Relaxed point defects in PbF4 (I4/mmm)

Each is one defect in a periodic cell, named by the atoms that it adds and removes. Nearby atoms may have rearranged, and its site needn't be the most stable one. Unless it was free, the lattice is the bulk crystal's, which may come from another functional.

In in place of one Pb atom (F48InPb11, charge -1), loosely relaxed in r2SCAN+rVV10:
60
Lattice="-4.2761 4.2761 -7.72 -6.4142 -6.4142 -3.86 -6.4142 6.4142 3.86" pbc="T T T"
F -8.537 0.041 -9.772
F -10.565 -2.216 -9.706
F -12.81 -0.013 -9.7
Pb -8.531 -0.015 -7.792
F -8.593 -2.143 -7.739
F -10.668 0.041 -7.692
F -12.779 2.102 -7.668
F -8.608 2.126 -7.73
F -10.547 4.195 -7.658
Pb -12.687 4.253 -7.693
F -6.598 2.104 -5.856
F -10.632 6.314 -5.871
F -6.372 -2.208 -5.844
F -8.505 -0.058 -5.812
F -8.395 4.263 -5.753
F -12.78 4.349 -5.718
F -10.917 2.069 -5.489
F -10.689 8.534 -4.057
Pb -2.404 2.14 -3.957
F -6.465 -4.298 -3.86
F -8.573 -2.191 -3.898
Pb -6.437 -2.202 -3.856
F -10.462 -0.04 -3.894
F -6.466 -0.044 -3.911
Pb -6.685 2.095 -3.875
F -4.514 2.07 -3.89
F -13.083 2.283 -3.926
F -6.404 4.231 -3.877
F -12.811 6.438 -3.883
Pb -10.666 6.388 -3.889
F -8.52 6.384 -3.895
Pb -6.383 6.369 -3.859
F -4.299 -1.97 -3.801
F -8.786 2.133 -3.769
F -10.733 4.236 -3.77
Pb -11.019 2.016 -3.497
F -12.313 0.469 -2.11
F -8.657 8.456 -2.066
F -8.399 -0.014 -1.961
F -4.276 0.018 -1.984
F -2.348 2.168 -1.974
F -8.498 4.34 -2.013
F -4.359 4.259 -1.996
F -10.664 -2.152 -1.894
F -6.443 -2.146 -1.873
F -6.53 2.149 -1.893
F -6.415 6.335 -1.875
F -10.658 6.452 -1.901
F -10.541 2.407 -1.607
F -1.971 -0.019 -0.2
In -12.644 -0.016 -0.108
F -10.523 -0.047 -0.042
Pb -4.08 -0.017 -0.013
F -8.449 2.142 0.029
F -4.3 2.125 -0.001
Pb -8.592 4.267 -0.039
Pb -4.301 4.264 -0.017
F -8.508 6.418 0.048
F -6.44 4.352 0.107
F -8.602 4.257 1.942

In in place of one Pb atom (F48InPb11, charge +1), loosely relaxed in r2SCAN+rVV10:
60
Lattice="-4.2761 4.2761 -7.72 -6.4142 -6.4142 -3.86 -6.4142 6.4142 3.86" pbc="T T T"
F -10.688 -1.139 -10.331
F -8.483 0.221 -9.654
F -12.879 0.188 -9.554
F -8.984 -2.123 -8.116
Pb -8.557 -0.054 -7.694
F -12.923 2.236 -7.668
Pb -8.4 4.222 -7.675
F -6.418 -0.118 -7.588
Pb -12.849 0.114 -7.571
F -10.703 0.07 -7.627
F -8.557 2.092 -7.582
F -10.642 4.278 -7.609
F -10.537 -2.267 -5.925
F -6.568 2.184 -5.834
F -13.006 4.464 -5.754
F -8.439 -0.388 -5.749
F -8.34 4.312 -5.704
F -10.695 6.371 -5.729
F -11.04 1.917 -5.609
F -6.294 -2.725 -5.407
F -8.778 2.104 -3.955
Pb -10.535 -2.213 -3.934
F -10.35 -0.129 -3.897
F -6.435 0.107 -3.921
F -4.486 2.101 -3.948
Pb -2.35 2.183 -3.863
Pb -6.677 2.306 -3.868
F -13.072 2.617 -3.879
F -6.212 4.393 -3.914
F -8.567 6.442 -3.881
F -6.411 -4.57 -3.785
F -10.759 4.096 -3.846
Pb -10.689 6.207 -3.756
F -8.418 -2.222 -3.659
F -4.102 -2.121 -3.653
Pb -6.252 -1.908 -3.61
Pb -11.011 1.943 -3.622
F -10.769 8.367 -3.558
F -12.512 0.552 -2.499
F -8.473 4.308 -2.186
F -8.431 0.015 -1.96
F -8.656 8.379 -1.966
F -4.342 -0.067 -1.93
F -2.296 2.138 -1.881
F -6.583 2.192 -1.894
F -10.698 6.06 -1.769
F -6.352 -2.159 -1.663
F -10.447 2.151 -1.726
F -6.539 6.396 -1.732
F -6.271 4.275 -0.261
F -10.825 -0.118 -0.155
F -1.91 -0.121 -0.231
Pb -8.403 4.342 -0.194
Pb -8.59 0.099 0.009
F -4.241 2.117 0.118
F -8.491 2.273 0.123
F -8.578 6.42 0.101
F -7.871 4.505 1.81
F -4.728 4.425 1.894
In -6.323 5.671 2.906

In in place of one Pb atom (F48InPb11, atomic moments summing to 0.9 μB), loosely relaxed in r2SCAN+rVV10:
60
Lattice="-4.2761 4.2761 -7.72 -6.4142 -6.4142 -3.86 -6.4142 6.4142 3.86" pbc="T T T"
F -8.523 0.042 -9.693
F -8.624 -2.128 -7.654
F -10.659 -0.069 -7.732
Pb -8.514 0.034 -7.718
F -12.833 2.105 -7.651
F -8.578 2.168 -7.675
F -10.525 4.203 -7.699
F -6.173 4.22 -7.732
Pb -12.677 4.268 -7.722
Pb -8.327 4.297 -7.678
F -3.981 3.909 -5.915
F -10.602 6.306 -5.896
F -6.433 -2.369 -5.824
F -6.549 2.082 -5.803
F -12.783 4.379 -5.757
F -6.401 6.381 -5.811
F -8.466 -0.034 -5.745
F -8.402 4.32 -5.701
F -10.946 2.071 -5.588
F -13.172 2.277 -4.14
F -10.717 8.535 -4.119
F -10.445 -0.023 -3.951
F -6.43 -0.109 -3.882
F -6.358 4.196 -3.895
F -12.801 6.437 -3.897
Pb -10.663 6.369 -3.921
Pb -6.429 -2.29 -3.834
F -8.563 -2.206 -3.826
F -4.297 -2.017 -3.832
Pb -6.718 2.034 -3.832
F -4.499 2.051 -3.799
F -8.814 2.155 -3.817
F -10.781 4.222 -3.802
Pb -6.388 6.353 -3.829
F -8.519 6.549 -3.784
F -6.38 -4.432 -3.736
Pb -2.42 2.175 -3.728
Pb -11.062 2.029 -3.606
F -12.429 0.515 -2.325
F -8.503 4.331 -2.066
F -8.395 0.003 -1.984
F -4.259 4.149 -1.999
F -6.413 -2.202 -1.856
F -10.751 -2.01 -1.899
F -4.123 0.076 -1.939
F -6.555 2.124 -1.856
F -6.357 6.288 -1.851
F -10.681 6.45 -1.942
F -9.056 8.873 -1.948
F -2.145 2.064 -1.755
F -10.619 2.338 -1.692
In -12.627 -0.075 -0.363
F -8.574 6.502 -0.154
F -10.555 -0.003 -0.086
Pb -8.587 4.298 -0.093
F -8.515 2.171 0.029
Pb -4.293 4.291 -0.019
F -4.279 2.157 0.054
F -6.436 4.359 0.065
F -8.552 4.431 1.883
